Relaxed structures from a DFT study of C6H6 adsorbed on Si-terminated Mo3Si(110)

They can include metastable forms and reference structures, such as a clean host or a free molecule. Learned potentials proposed many of the starting structures, and made any amorphous part.

A slab (C6H6Mo48Si24), relaxed in rev-vdW-DF2 with the first 32 atoms held:
84
Lattice="11.9807 0 0 -3.9936 11.2955 0 0 0 22.5" pbc="T T F"
Si 5.99 0 6
Si 9.984 1.412 6
Si 1.997 2.824 6
Si 5.99 4.236 6
Si -1.997 5.648 6
Si 1.997 7.06 6
Si 5.99 8.472 6
Si -1.997 9.884 6
Mo 0.499 0.706 6.865
Mo 3.494 0.706 6.865
Mo -0.499 3.53 6.865
Mo 8.486 3.53 6.865
Mo 4.493 6.354 6.865
Mo 7.488 6.354 6.865
Mo 0.499 9.178 6.865
Mo 3.494 9.178 6.865
Mo 7.987 0.706 7.729
Mo 5.99 2.118 7.729
Mo 3.994 3.53 7.729
Mo 1.997 4.942 7.729
Mo 0 6.354 7.729
Mo -1.997 7.766 7.729
Mo 7.987 9.178 7.729
Mo 5.99 10.589 7.729
Mo 1.498 2.118 8.594
Mo 10.483 2.118 8.594
Mo 6.489 4.942 8.594
Mo 9.485 4.942 8.594
Mo 2.496 7.766 8.594
Mo 5.491 7.766 8.594
Mo -1.498 10.589 8.594
Mo 1.498 10.589 8.594
Si 0.01 0.013 9.438
Si 3.984 1.397 9.439
Si 7.994 2.834 9.44
Si -0.01 4.222 9.438
Si 4.003 5.66 9.438
Si 7.977 7.046 9.436
Si 0.011 8.486 9.438
Si 3.981 9.868 9.438
Mo 9.423 0.622 10.309
Mo 6.551 0.793 10.325
Mo 5.433 3.443 10.316
Mo 2.555 3.614 10.319
Mo 1.437 6.269 10.319
Mo -1.438 6.438 10.314
Mo -2.555 9.091 10.318
Mo 6.55 9.262 10.318
Mo 1.995 0.703 11.163
Mo -0.001 2.117 11.16
Mo 9.98 3.527 11.163
Mo 7.987 4.939 11.158
Mo 5.99 6.354 11.162
Mo 3.992 7.763 11.163
Mo 1.995 9.177 11.165
Mo 0 10.589 11.165
Mo 4.444 2.05 12.1
Mo 7.538 2.185 12.131
Mo 0.45 4.877 12.104
Mo 3.535 5.007 12.108
Mo 8.441 7.699 12.104
Mo -0.457 7.825 12.106
Mo 4.45 10.525 12.094
Mo 7.532 10.651 12.108
Si 6.039 0.065 12.695
Si 9.947 1.343 12.675
Si 2.038 2.886 12.689
Si 5.937 4.176 12.677
Si -1.958 5.705 12.682
Si 1.949 6.995 12.691
Si 6.034 8.534 12.689
Si -2.042 9.818 12.69
H 6.736 2.722 15.575
C 7.807 2.923 15.636
H 7.569 5.073 15.592
H 8.347 0.833 15.711
C 8.712 1.862 15.721
C 8.274 4.241 15.657
C 10.086 2.117 15.812
C 10.55 3.433 15.83
C 9.643 4.495 15.758
H 10.007 5.524 15.795
H 10.792 1.287 15.881
H -0.359 3.633 15.899

A slab (C6H6Mo48Si24), relaxed in rev-vdW-DF2 with the first 32 atoms held:
84
Lattice="11.9807 0 0 -3.9936 11.2955 0 0 0 22.5" pbc="T T F"
Si 5.99 0 6
Si 9.984 1.412 6
Si 1.997 2.824 6
Si 5.99 4.236 6
Si -1.997 5.648 6
Si 1.997 7.06 6
Si 5.99 8.472 6
Si -1.997 9.884 6
Mo 0.499 0.706 6.865
Mo 3.494 0.706 6.865
Mo -0.499 3.53 6.865
Mo 8.486 3.53 6.865
Mo 4.493 6.354 6.865
Mo 7.488 6.354 6.865
Mo 0.499 9.178 6.865
Mo 3.494 9.178 6.865
Mo 7.987 0.706 7.729
Mo 5.99 2.118 7.729
Mo 3.994 3.53 7.729
Mo 1.997 4.942 7.729
Mo 0 6.354 7.729
Mo -1.997 7.766 7.729
Mo 7.987 9.178 7.729
Mo 5.99 10.589 7.729
Mo 1.498 2.118 8.594
Mo 10.483 2.118 8.594
Mo 6.489 4.942 8.594
Mo 9.485 4.942 8.594
Mo 2.496 7.766 8.594
Mo 5.491 7.766 8.594
Mo -1.498 10.589 8.594
Mo 1.498 10.589 8.594
Si 0.006 0.011 9.442
Si 3.985 1.399 9.436
Si 7.997 2.836 9.438
Si -0.01 4.221 9.437
Si 4.003 5.66 9.437
Si 7.975 7.045 9.44
Si 0.01 8.484 9.438
Si 3.985 9.869 9.438
Mo 9.427 0.62 10.318
Mo 6.549 0.79 10.319
Mo 5.431 3.445 10.319
Mo 2.555 3.613 10.32
Mo 1.438 6.267 10.318
Mo -1.438 6.437 10.317
Mo -2.559 9.093 10.307
Mo 6.551 9.264 10.321
Mo 1.995 0.704 11.155
Mo 0.001 2.116 11.163
Mo 9.984 3.53 11.163
Mo 7.987 4.94 11.164
Mo 5.99 6.352 11.163
Mo 3.993 7.764 11.161
Mo 1.996 9.176 11.162
Mo -0.001 10.588 11.16
Mo 4.446 2.052 12.104
Mo 7.531 2.183 12.107
Mo 0.453 4.875 12.104
Mo 3.542 5.009 12.104
Mo 8.447 7.711 12.104
Mo -0.453 7.829 12.103
Mo 4.443 10.518 12.099
Mo 7.542 10.652 12.132
Si 6.033 0.062 12.69
Si 9.933 1.347 12.683
Si 2.042 2.884 12.69
Si 5.945 4.171 12.691
Si -1.952 5.713 12.689
Si 1.951 6.995 12.689
Si 6.034 8.535 12.685
Si -2.031 9.818 12.67
H 0.208 1.076 15.148
H 2.649 0.61 15.297
C 0.555 0.075 15.413
C -2.064 11.11 15.503
H 6.552 10.554 15.601
C 7.623 10.351 15.667
C -1.617 9.832 15.847
H -0.546 9.629 15.911
C 8.074 9.071 16.013
C -2.542 8.813 16.104
H 7.352 8.275 16.206
H -2.19 7.812 16.363

A slab (C6H6Mo48Si24), relaxed in rev-vdW-DF2 with the first 32 atoms held:
84
Lattice="11.9807 0 0 -3.9936 11.2955 0 0 0 22.5" pbc="T T F"
Si 5.99 0 6
Si 9.984 1.412 6
Si 1.997 2.824 6
Si 5.99 4.236 6
Si -1.997 5.648 6
Si 1.997 7.06 6
Si 5.99 8.472 6
Si -1.997 9.884 6
Mo 0.499 0.706 6.865
Mo 3.494 0.706 6.865
Mo -0.499 3.53 6.865
Mo 8.486 3.53 6.865
Mo 4.493 6.354 6.865
Mo 7.488 6.354 6.865
Mo 0.499 9.178 6.865
Mo 3.494 9.178 6.865
Mo 7.987 0.706 7.729
Mo 5.99 2.118 7.729
Mo 3.994 3.53 7.729
Mo 1.997 4.942 7.729
Mo 0 6.354 7.729
Mo -1.997 7.766 7.729
Mo 7.987 9.178 7.729
Mo 5.99 10.589 7.729
Mo 1.498 2.118 8.594
Mo 10.483 2.118 8.594
Mo 6.489 4.942 8.594
Mo 9.485 4.942 8.594
Mo 2.496 7.766 8.594
Mo 5.491 7.766 8.594
Mo -1.498 10.589 8.594
Mo 1.498 10.589 8.594
Si 0.009 0.013 9.438
Si 3.983 1.395 9.438
Si 7.994 2.834 9.44
Si -0.009 4.222 9.436
Si 4.002 5.661 9.438
Si 7.978 7.046 9.438
Si 0.01 8.487 9.438
Si 3.982 9.869 9.439
Mo 9.422 0.622 10.315
Mo 6.551 0.793 10.325
Mo 5.432 3.443 10.309
Mo 2.555 3.615 10.318
Mo 1.436 6.269 10.318
Mo -1.438 6.438 10.314
Mo -2.556 9.092 10.319
Mo 6.549 9.261 10.319
Mo 1.994 0.703 11.163
Mo 0 2.118 11.162
Mo 9.981 3.528 11.157
Mo 7.986 4.938 11.163
Mo 5.99 6.353 11.161
Mo 3.992 7.763 11.164
Mo 1.996 9.177 11.165
Mo -0.001 10.588 11.165
Mo 4.445 2.056 12.094
Mo 7.535 2.187 12.131
Mo 0.451 4.877 12.104
Mo 3.537 5.005 12.108
Mo 8.442 7.698 12.105
Mo -0.458 7.824 12.106
Mo 4.445 10.521 12.101
Mo 7.536 10.65 12.108
Si 6.035 0.067 12.694
Si 9.945 1.341 12.676
Si 2.041 2.886 12.689
Si 5.937 4.178 12.673
Si -1.956 5.703 12.683
Si 1.949 6.995 12.69
Si 6.035 8.532 12.689
Si -2.042 9.817 12.691
H 7.722 1.619 15.566
H 10.033 2.552 15.591
C 7.877 2.698 15.633
H 5.765 3.148 15.73
C 9.172 3.222 15.65
C 6.777 3.558 15.728
C 9.367 4.601 15.752
C 6.972 4.94 15.822
H -1.6 5.008 15.78
C 8.267 5.46 15.831
H 6.112 5.61 15.889
H 8.422 6.539 15.903

A slab (C6H6Mo48Si24), relaxed in rev-vdW-DF2 with the first 32 atoms held:
84
Lattice="11.9807 0 0 -3.9936 11.2955 0 0 0 22.5" pbc="T T F"
Si 5.99 0 6
Si 9.984 1.412 6
Si 1.997 2.824 6
Si 5.99 4.236 6
Si -1.997 5.648 6
Si 1.997 7.06 6
Si 5.99 8.472 6
Si -1.997 9.884 6
Mo 0.499 0.706 6.865
Mo 3.494 0.706 6.865
Mo -0.499 3.53 6.865
Mo 8.486 3.53 6.865
Mo 4.493 6.354 6.865
Mo 7.488 6.354 6.865
Mo 0.499 9.178 6.865
Mo 3.494 9.178 6.865
Mo 7.987 0.706 7.729
Mo 5.99 2.118 7.729
Mo 3.994 3.53 7.729
Mo 1.997 4.942 7.729
Mo 0 6.354 7.729
Mo -1.997 7.766 7.729
Mo 7.987 9.178 7.729
Mo 5.99 10.589 7.729
Mo 1.498 2.118 8.594
Mo 10.483 2.118 8.594
Mo 6.489 4.942 8.594
Mo 9.485 4.942 8.594
Mo 2.496 7.766 8.594
Mo 5.491 7.766 8.594
Mo -1.498 10.589 8.594
Mo 1.498 10.589 8.594
Si 11.975 0.002 9.435
Si 3.983 1.404 9.434
Si 8.005 2.828 9.43
Si -0.004 4.227 9.426
Si 3.998 5.657 9.426
Si 7.97 7.055 9.43
Si 0.011 8.48 9.434
Si 4 9.881 9.435
Mo 6.555 0.774 10.306
Mo 5.423 3.451 10.313
Mo 2.552 3.615 10.32
Mo 1.442 6.269 10.32
Mo -1.429 6.433 10.313
Mo -2.561 9.11 10.306
Mo 9.439 0.611 10.373
Mo 6.536 9.273 10.373
Mo 7.987 4.942 11.144
Mo 0 10.59 11.134
Mo 1.996 0.708 11.161
Mo 0.016 2.134 11.152
Mo 9.995 3.547 11.15
Mo 5.98 6.337 11.15
Mo 3.978 7.75 11.152
Mo 1.998 9.176 11.161
Mo 7.518 2.227 12.031
Mo 8.457 7.657 12.031
Mo 4.441 2.064 12.105
Mo 0.457 4.874 12.105
Mo 3.537 5.01 12.105
Mo -0.448 7.82 12.105
Mo 4.338 10.459 12.19
Mo 7.643 10.72 12.19
Si 5.982 0.088 12.671
Si 9.958 1.454 12.698
Si 2.046 2.89 12.694
Si 5.939 4.172 12.686
Si -1.945 5.712 12.686
Si 1.948 6.994 12.694
Si 6.016 8.429 12.698
Si -1.988 9.796 12.671
C 9.981 0.796 14.55
C 5.994 9.088 14.549
C 4.74 9.899 14.568
C 7.234 9.899 14.625
C 4.747 11.281 14.625
C 7.241 11.281 14.567
H 0.192 0.519 14.75
H 3.802 9.366 14.75
H 7.818 0.515 14.863
H 8.156 9.369 14.863
H 9.992 1.636 15.263
H 5.983 8.248 15.262

A slab (C6H6Mo48Si24), relaxed in rev-vdW-DF2 with the first 32 atoms held:
84
Lattice="11.9807 0 0 -3.9936 11.2955 0 0 0 22.5" pbc="T T F"
Si 5.99 0 6
Si 9.984 1.412 6
Si 1.997 2.824 6
Si 5.99 4.236 6
Si -1.997 5.648 6
Si 1.997 7.06 6
Si 5.99 8.472 6
Si -1.997 9.884 6
Mo 0.499 0.706 6.865
Mo 3.494 0.706 6.865
Mo -0.499 3.53 6.865
Mo 8.486 3.53 6.865
Mo 4.493 6.354 6.865
Mo 7.488 6.354 6.865
Mo 0.499 9.178 6.865
Mo 3.494 9.178 6.865
Mo 7.987 0.706 7.729
Mo 5.99 2.118 7.729
Mo 3.994 3.53 7.729
Mo 1.997 4.942 7.729
Mo 0 6.354 7.729
Mo -1.997 7.766 7.729
Mo 7.987 9.178 7.729
Mo 5.99 10.589 7.729
Mo 1.498 2.118 8.594
Mo 10.483 2.118 8.594
Mo 6.489 4.942 8.594
Mo 9.485 4.942 8.594
Mo 2.496 7.766 8.594
Mo 5.491 7.766 8.594
Mo -1.498 10.589 8.594
Mo 1.498 10.589 8.594
Si 0.01 0.012 9.438
Si 3.984 1.397 9.439
Si 7.995 2.834 9.441
Si -0.01 4.222 9.438
Si 4.003 5.66 9.438
Si 7.977 7.046 9.436
Si 0.011 8.486 9.438
Si 3.981 9.868 9.438
Mo 9.423 0.621 10.307
Mo 6.551 0.793 10.325
Mo 5.433 3.443 10.316
Mo 2.556 3.614 10.319
Mo 1.437 6.268 10.319
Mo -1.437 6.438 10.314
Mo -2.555 9.091 10.318
Mo 6.551 9.261 10.318
Mo 1.995 0.703 11.164
Mo 0 2.117 11.16
Mo 9.981 3.527 11.163
Mo 7.987 4.939 11.158
Mo 5.991 6.353 11.163
Mo 3.992 7.762 11.163
Mo 1.996 9.176 11.165
Mo 0 10.588 11.165
Mo 4.445 2.049 12.101
Mo 7.539 2.184 12.131
Mo 0.451 4.876 12.105
Mo 3.536 5.007 12.108
Mo 8.441 7.699 12.104
Mo -0.457 7.825 12.106
Mo 4.451 10.525 12.092
Mo 7.533 10.65 12.107
Si 6.04 0.063 12.694
Si 9.949 1.342 12.673
Si 2.039 2.885 12.689
Si 5.938 4.174 12.679
Si -1.957 5.706 12.681
Si 1.949 6.995 12.691
Si 6.034 8.534 12.689
Si -2.042 9.817 12.69
H 6.941 2.279 15.568
C 7.966 2.652 15.634
C 8.212 4.028 15.643
H 7.38 4.733 15.574
H 8.841 0.679 15.732
C 9.033 1.754 15.731
C 9.521 4.503 15.745
C 10.346 2.23 15.82
C 10.588 3.605 15.824
H 9.711 5.579 15.772
H 11.178 1.527 15.889
H -0.368 3.978 15.891
